Relaxed structures from a DFT study of an O vacancy near the interface of amorphous HfO2 on amorphous InGa3Zn2O8

They can include metastable forms and reference structures, such as a clean host or a free molecule. Learned potentials proposed many of the starting structures, and made any amorphous part.

A periodic cell (Ga60Hf80In20O319Zn40, charge +2), relaxed in HSE06:
519
Lattice="11 11 0 -11 11 0 0 0 25.96" pbc="T T T"
O -4.704 8.399 0.016
Ga 0.859 4.818 0.167
Ga 0.875 15.853 0.197
O 0.646 1.335 0.387
O 0.653 12.342 0.399
Ga 1.808 9.341 0.56
Ga -9.183 9.367 0.573
O 4.529 5.728 0.692
O -6.679 10.99 0.669
O 4.294 10.984 0.652
O 0.495 8.073 0.844
O 4.52 16.739 0.753
O 0.515 19.085 0.835
O -0.714 5.817 0.93
O 3.455 8.448 0.878
O -7.547 8.463 0.926
O -0.73 16.849 0.947
Zn -6.212 12.885 1.012
Zn 4.772 12.889 0.995
In -1.247 2.441 1.09
In -1.231 13.44 1.119
O -3.26 9.962 1.294
O 7.691 9.979 1.274
O 1.84 5.504 1.637
O -3.805 5.845 1.704
Zn -3.685 11.843 1.692
Zn 7.289 11.863 1.683
O 1.829 16.523 1.675
O -3.809 16.856 1.69
Zn -3.906 7.962 1.78
Zn 7.076 7.972 1.771
In -1.197 9.795 1.827
In 9.769 9.826 1.822
O 1.054 10.362 1.943
O -9.964 10.377 1.952
Ga -6.489 9.777 2.101
Ga 4.502 9.779 2.088
Ga -9.592 12.298 2.138
Ga 1.417 12.288 2.145
O -4.755 13.618 2.142
O 6.224 13.624 2.143
Zn -5.267 15.571 2.093
Zn 5.709 15.584 2.093
O -7.84 13.03 2.187
O 3.164 13.028 2.188
Ga 0.525 6.758 2.254
O -1.974 7.77 2.349
Ga 0.513 17.787 2.269
O -1.981 18.812 2.322
O 0.594 3.034 2.378
In 3.477 6.767 2.415
O 0.61 14.035 2.393
O -2.09 3.725 2.546
Ga -2.101 5.613 2.542
O -1.637 11.851 2.473
O 9.336 11.866 2.461
Ga -2.099 16.615 2.521
In 3.465 17.777 2.466
O -2.083 14.729 2.559
Zn 2.631 3.85 2.691
Zn 2.629 14.845 2.712
O 5.219 8.084 2.841
O -5.77 8.082 2.865
O -5.218 11.053 2.976
O 5.77 11.059 2.98
O 1.737 7.842 3.125
O 1.719 18.863 3.152
O 4.234 4.937 3.353
O 4.228 15.925 3.384
O -0.398 5.792 3.538
O -7.657 10.172 3.473
O 3.345 10.164 3.471
O -0.409 16.805 3.544
Zn -3.425 13.854 3.63
Zn 7.558 13.878 3.621
Ga 1.515 9.643 3.722
Ga -9.494 9.672 3.726
Zn -6.955 12.008 3.713
Zn 4.055 12.009 3.707
Ga 0.167 4.067 3.877
Ga 0.161 15.081 3.878
O -0.698 9.634 3.974
O -0.725 20.662 3.972
O -9.838 11.77 4.08
O 1.169 11.751 4.068
O -2.804 6.052 4.308
O -2.824 17.083 4.262
O 1.903 4.288 4.548
In -1.951 7.961 4.493
Ga -4.248 10.658 4.459
Ga 6.735 10.667 4.471
In -0.915 11.788 4.497
In 10.075 11.801 4.498
In -1.969 18.985 4.475
O 1.891 15.297 4.57
Ga -5.551 7.896 4.713
Ga 5.419 7.898 4.7
O -3.898 8.897 4.685
O 7.074 8.902 4.675
O 3.472 6.928 4.881
O -2.98 11.985 4.926
O 8.011 11.985 4.937
O 3.475 17.926 4.889
O -0.746 2.971 5.034
O -0.742 13.962 5.02
Ga 3.456 5.086 5.145
O -4.403 14.59 5.072
O 6.607 14.585 5.094
Ga 3.451 16.083 5.16
O -7.324 12.963 5.281
O 3.68 12.971 5.271
Ga -3.794 16.222 5.51
Ga -3.79 5.212 5.561
O 1.606 9.313 5.582
O 1.599 20.334 5.58
O -5.101 6.465 5.73
O 5.887 6.459 5.699
O -5.134 11.255 5.956
O 5.859 11.251 5.982
In 1.897 12.248 5.991
In -9.113 12.279 6.019
Ga 2.756 8.042 6.131
Zn -5.946 13.935 6.145
Ga 2.768 19.077 6.11
Zn 5.064 13.921 6.151
O -6.425 8.732 6.333
O 4.565 8.715 6.345
O -1.281 18.929 6.432
O -1.287 7.917 6.458
O -0.219 0.346 6.563
O -0.204 11.328 6.552
Zn 0.004 9.329 6.684
Ga -3.578 12.132 6.746
Zn 0.004 20.347 6.686
Ga -0.564 3.42 6.8
O 4.062 4.554 6.821
Ga 7.423 12.136 6.759
Ga -0.55 14.421 6.78
O 4.067 15.549 6.834
Ga -6.268 10.424 7.103
Ga 4.735 10.396 7.123
O -3.06 16.225 7.222
O 1.037 2.662 7.324
O -3.087 5.226 7.293
O -0.491 5.163 7.304
O 1.043 13.635 7.293
O -0.458 16.17 7.251
Zn 5.648 7.243 7.401
Zn -5.334 7.286 7.417
O -7.986 11.031 7.386
O 3.021 11.036 7.385
O -1.926 13.357 7.531
O -1.94 2.359 7.561
Ga -1.907 6.644 7.627
O -4.712 13.344 7.557
O 6.297 13.351 7.578
Ga -1.889 17.639 7.584
O 2.027 7.448 7.707
O 2.057 18.494 7.703
O -2.715 10.806 7.776
O 8.269 10.781 7.775
O 7.387 7.663 8.229
Ga -1.11 11.695 8.165
Ga 9.869 11.678 8.181
Zn 0.932 16.965 8.18
Zn 0.918 5.903 8.255
O -3.617 7.704 8.259
O 5.752 10.423 8.642
O -5.251 10.459 8.613
In -3.344 14.644 8.6
In -3.324 3.638 8.683
O 0.395 9.815 8.678
Ga 4.247 15.724 8.739
O 0.416 20.822 8.669
Ga 4.196 4.694 8.754
Ga -3.594 9.484 8.849
O -6.457 6.716 8.894
O 4.527 6.67 8.874
Ga 7.438 9.432 8.854
Ga 2.192 10.343 8.881
Ga -8.807 10.392 8.904
Zn 1.887 13.618 8.934
Zn 1.764 2.701 9.037
O -0.85 6.92 9.227
Zn -5.574 12.605 9.21
Zn 5.45 12.589 9.207
O -7.249 13.923 9.182
O 3.807 13.948 9.206
O -0.791 17.936 9.167
Ga 2.836 7.407 9.445
Ga 2.844 18.46 9.442
O 2.376 16.537 9.54
O 2.347 5.485 9.588
O -7.575 9.236 9.647
O 3.449 9.193 9.569
O -4.991 15.664 9.557
O 6.012 15.697 9.579
Ga -0.314 8.665 9.988
O -9.072 11.826 9.977
O 1.958 11.785 9.965
O 9.848 11.998 10.005
O -1.064 12.08 10
Ga -0.281 19.711 10.005
O 8.936 9.298 10.115
O -2.087 9.395 10.113
O -3.834 13.104 10.062
O 7.156 13.101 10.093
In -4.718 6.701 10.225
In 6.308 6.67 10.174
O -2.1 15.227 10.254
O -2.176 4.203 10.477
O 6.41 8.84 10.483
O -4.631 8.9 10.507
O 1.334 7.842 10.6
Ga 4.859 9.932 10.64
Ga -1.451 16.909 10.6
O 1.314 18.828 10.635
O 1.04 3.203 10.749
Ga -1.497 5.909 10.711
Ga -6.18 9.962 10.737
O 1.225 14.216 10.655
O -6.222 11.778 10.812
O 4.796 11.757 10.803
Ga 8.279 11.98 11.025
Ga -2.662 12.076 11.012
Zn 0.436 0.47 11.092
Zn 0.483 11.288 11.053
O -2.89 6.93 11.202
O -2.863 17.844 11.189
In -7.765 13.022 11.284
In 3.274 13.038 11.26
Ga 1.851 15.928 11.254
Ga 1.777 4.845 11.374
Zn -3.726 14.589 11.466
Ga -3.086 8.884 11.64
Zn 7.18 14.52 11.569
O -0.052 5.424 11.706
Ga 7.938 8.809 11.677
In -0.58 14.051 11.67
O -0.064 16.287 11.657
O 3.439 4.038 11.751
O 5.054 6.68 11.845
O 0.001 9.513 11.837
O 3.41 15.058 11.83
O -5.973 6.722 11.905
O 0.045 20.617 11.865
In -0.796 3.21 12.059
O 7.7 10.676 12.177
O -3.324 10.838 12.188
O 4.506 9.431 12.363
O -2.419 13.381 12.36
Ga 4.696 5.065 12.504
Ga 1.096 8.006 12.497
O -6.486 9.518 12.483
O 8.237 13.122 12.533
Ga 1.076 19.102 12.526
Ga 4.648 16.112 12.591
O -0.182 1.28 12.716
O -0.07 12.139 12.688
O 2.071 6.33 12.841
O 2.101 17.332 12.814
O 2.703 11.995 12.949
O -4.806 15.085 12.903
O -8.387 11.986 12.967
O 6.154 15.162 12.978
Zn 5.637 8.084 13.146
Zn -5.366 8.123 13.205
O -3.466 8.414 13.348
O 1.1 3.698 13.358
O 7.549 8.23 13.37
Zn -0.723 10.379 13.41
Zn 10.224 10.473 13.412
O 0.785 14.574 13.376
O -0.426 18.384 13.427
O -0.443 7.434 13.511
Zn 3.398 10.251 13.585
O -1.476 4.361 13.742
Zn -7.652 10.316 13.695
Hf 0.329 16.518 13.785
Hf 0.21 5.523 13.907
O 2.072 8.632 14.048
Hf -3.775 11.609 14.109
Hf 7.257 11.809 14.062
Hf 1.301 12.765 14.137
O 2.054 19.655 14.097
Hf 1.274 1.892 14.164
O 4.306 5.227 14.364
Zn -2.243 18.179 14.41
Zn -2.139 7.567 14.468
O -5.453 12.853 14.48
O 4.269 16.268 14.456
O 5.512 13.02 14.647
Hf 3.171 6.921 14.694
O -2.134 10.569 14.704
O 8.784 10.644 14.692
O -1.446 16.238 14.675
Hf 3.16 17.983 14.739
O 4.923 7.929 14.945
Hf -5.334 14.854 14.938
O -6.106 7.955 15.003
Hf 5.754 15.009 15.046
O -10.525 10.947 15.08
O 0.498 10.908 15.085
O 6.012 10.612 15.258
O -2.763 13.005 15.294
O -0.344 2.368 15.363
O 1.689 5.69 15.369
O -4.92 10.547 15.35
O 8.121 13.067 15.399
O 1.55 16.767 15.363
O 3.245 10.562 15.498
O 2.733 13.354 15.509
O -3.663 4.995 15.644
O -7.786 10.596 15.636
O -8.405 13.3 15.642
O -0.08 13.343 15.622
O -0.836 5.785 15.726
Hf -1.785 3.928 15.764
O -3.828 15.753 15.786
Hf -1.839 14.769 15.962
O -3.02 7.852 16.141
Hf -1.217 11.753 16.08
Hf 9.715 11.799 16.085
Hf 4.514 11.981 16.093
Hf 1.56 9.454 16.158
Hf -9.523 9.554 16.221
Hf -6.434 12.066 16.163
O -3.083 18.604 16.215
Hf 6.162 8.84 16.394
Hf -4.824 8.776 16.503
O 2.723 7.715 16.597
O 2.669 18.653 16.65
O -0.09 18.876 16.619
O 0.007 8.077 16.724
O -6.074 14.221 16.669
O 5.374 14.881 17.027
O 0.051 15.282 17.009
O 0.125 3.937 17.14
Hf 0.716 6.153 17.093
Hf 1.778 14.023 17.163
Hf 0.956 17.27 17.274
Hf 1.958 3.004 17.391
O -0.663 21.28 17.398
O 5.48 7.182 17.523
O -0.924 10.375 17.513
O -5.493 7.08 17.55
O -5.031 12.058 17.621
O 5.86 12.158 17.589
Hf -3.957 16.81 17.645
O -2.463 4.19 17.689
O 7.586 9.746 17.708
O -2.332 15.466 17.705
Hf -1.805 19.462 17.703
Hf -4.086 5.495 17.781
Hf -1.841 8.418 17.765
O -1.571 12.931 17.797
O -1.538 1.692 17.903
O -3.487 9.61 17.932
O 4.995 9.641 17.927
O 2.126 10.158 17.86
O 3.42 12.885 17.899
O -6.021 9.588 18.028
O -8.867 9.954 17.996
O -7.507 12.72 18.015
O 2.296 4.897 18.053
O 2.296 15.779 18.083
Hf 3.706 8.03 18.444
O 1.022 1.63 18.548
Hf -7.255 8.005 18.479
O 0.896 12.846 18.512
O -2.739 6.76 18.67
Hf -5.661 13.755 18.733
O -2.673 17.917 18.747
Hf 5.244 13.785 18.805
Hf -0.911 3.524 18.9
O -0.215 5.693 18.913
Hf -0.837 14.697 18.942
O -4.9 15.632 18.861
O 1.677 7.506 19.003
O -0.144 16.752 18.986
O 1.725 18.415 19.009
Hf 6.435 10.908 19.162
Hf 10.174 11.296 19.215
Hf -0.932 11.502 19.199
Hf -4.551 10.869 19.261
Hf 2.668 11.481 19.333
Hf -8.259 11.378 19.398
O 6.179 15.616 19.437
O -0.757 19.482 19.486
O -0.863 8.348 19.56
O 3.862 6.441 19.729
O 3.893 17.39 19.73
O 6.905 12.996 19.766
O -4.022 13.056 19.778
Hf 1.769 5.616 19.946
O 8.402 10.706 20.029
O -6.296 11.863 20.039
O 4.608 11.912 19.967
Hf 1.85 16.556 20.046
O -7.701 9.339 20.141
O 3.253 9.439 20.062
O -2.576 10.781 20.117
O 0.731 10.79 20.126
O 0.817 3.803 20.247
O -2.104 15.536 20.244
O -2.075 4.427 20.294
O -10.15 10.765 20.291
O -1.051 1.954 20.423
Hf -1.528 6.43 20.447
O -6.618 14.434 20.427
O 0.777 14.865 20.378
Hf 0.94 8.763 20.52
O -1.15 13.122 20.454
O 4.179 14.435 20.453
Hf -1.486 17.5 20.483
Hf 1.029 19.745 20.547
O 6.147 9.744 20.89
O -4.8 9.701 20.962
O -8.537 12.607 21.104
O 2.331 12.589 21.121
Hf 7.55 14.236 21.229
Hf 4.778 16.287 21.246
Hf 4.677 5.315 21.266
O 0.415 6.753 21.275
O -2.9 7.648 21.332
Hf -3.333 14.216 21.265
O 0.467 17.785 21.305
O -2.911 18.684 21.303
Hf 0.623 2.193 21.493
Hf 0.529 13.242 21.59
O 2.634 5.529 21.774
Hf 4.37 9.046 21.846
Hf -2.832 9.592 21.808
Hf 8.105 9.624 21.776
O -4.347 15.92 21.795
O 2.704 16.593 21.84
Hf -6.566 9.021 21.922
O -0.661 9.437 21.949
O -0.724 20.424 21.921
O -4.336 4.894 21.997
O -5.679 7.154 22.046
O 5.294 7.178 22.023
Hf -6.706 12.982 21.995
Hf 4.19 12.995 22.011
O 2.297 8.402 22.11
O 2.317 19.442 22.196
O -1.848 5.704 22.506
O -6.705 10.95 22.545
O 4.215 10.95 22.512
O 6.198 13.128 22.477
O -4.704 13.151 22.507
O -1.854 16.704 22.456
O -2.331 2.768 22.862
O -2.246 13.812 22.929
O -6.73 14.954 22.909
O 4.262 14.952 22.928
Hf -3.761 17.67 22.911
Hf -3.737 6.673 22.974
O 0.493 3.394 23.08
Hf 1.629 6.75 23.089
O 0.498 14.465 23.147
Hf 1.661 17.787 23.143
O 0.472 0.88 23.216
O 0.443 11.926 23.259
O 7.187 8.694 23.447
O -3.811 8.717 23.458
O -2.277 10.718 23.486
O 8.672 10.736 23.46
Hf -0.35 21.13 23.721
Hf -1.303 4.277 23.786
Hf -0.287 10.123 23.772
Hf -1.325 15.384 23.877
O 0.376 8.18 23.992
O -6.7 8.914 24.043
O 4.27 8.917 23.994
O -7.799 12.699 24.015
O 3.167 12.696 24.016
O 0.345 19.21 23.996
O 5.806 5.946 24.419
O 3.115 6.337 24.389
Hf -3.868 13.207 24.425
Hf 7.098 13.208 24.38
O 0.304 5.753 24.485
O -5.201 5.955 24.488
O 0.316 16.796 24.525
O 3.115 17.363 24.459
Hf 3.926 10.847 24.557
Hf -7.04 10.858 24.58
Hf 1.298 2.134 24.66
O -4.872 11.31 24.707
O 6.079 11.303 24.668
Hf 1.284 13.19 24.693
O -2.514 17.602 24.699
Hf 4.147 4.459 24.805
O -2.567 6.708 24.767
Hf 4.162 15.487 24.811
O -2.962 3.959 24.956
O -9.03 10.313 24.988
O 1.918 10.28 24.959
O -2.977 14.966 25.007
Hf -3.469 9.924 25.131
Hf 7.491 9.933 25.116
Hf 4.643 7.443 25.324
Hf -0.798 7.322 25.393
Hf -6.347 7.451 25.396
O -5.563 13.994 25.408
O 5.432 13.999 25.405
Hf -0.814 18.362 25.412
O -0.324 3.463 25.492
O 2.328 3.799 25.454
O -1.362 9.403 25.501
O -0.32 14.504 25.541
O 2.343 14.823 25.485
O -1.408 20.413 25.489
Zn -3.74 5.483 25.802
Zn -3.786 16.518 25.786
O 6.298 8.364 25.938
O -2.743 12.338 25.897
O 8.213 12.339 25.867
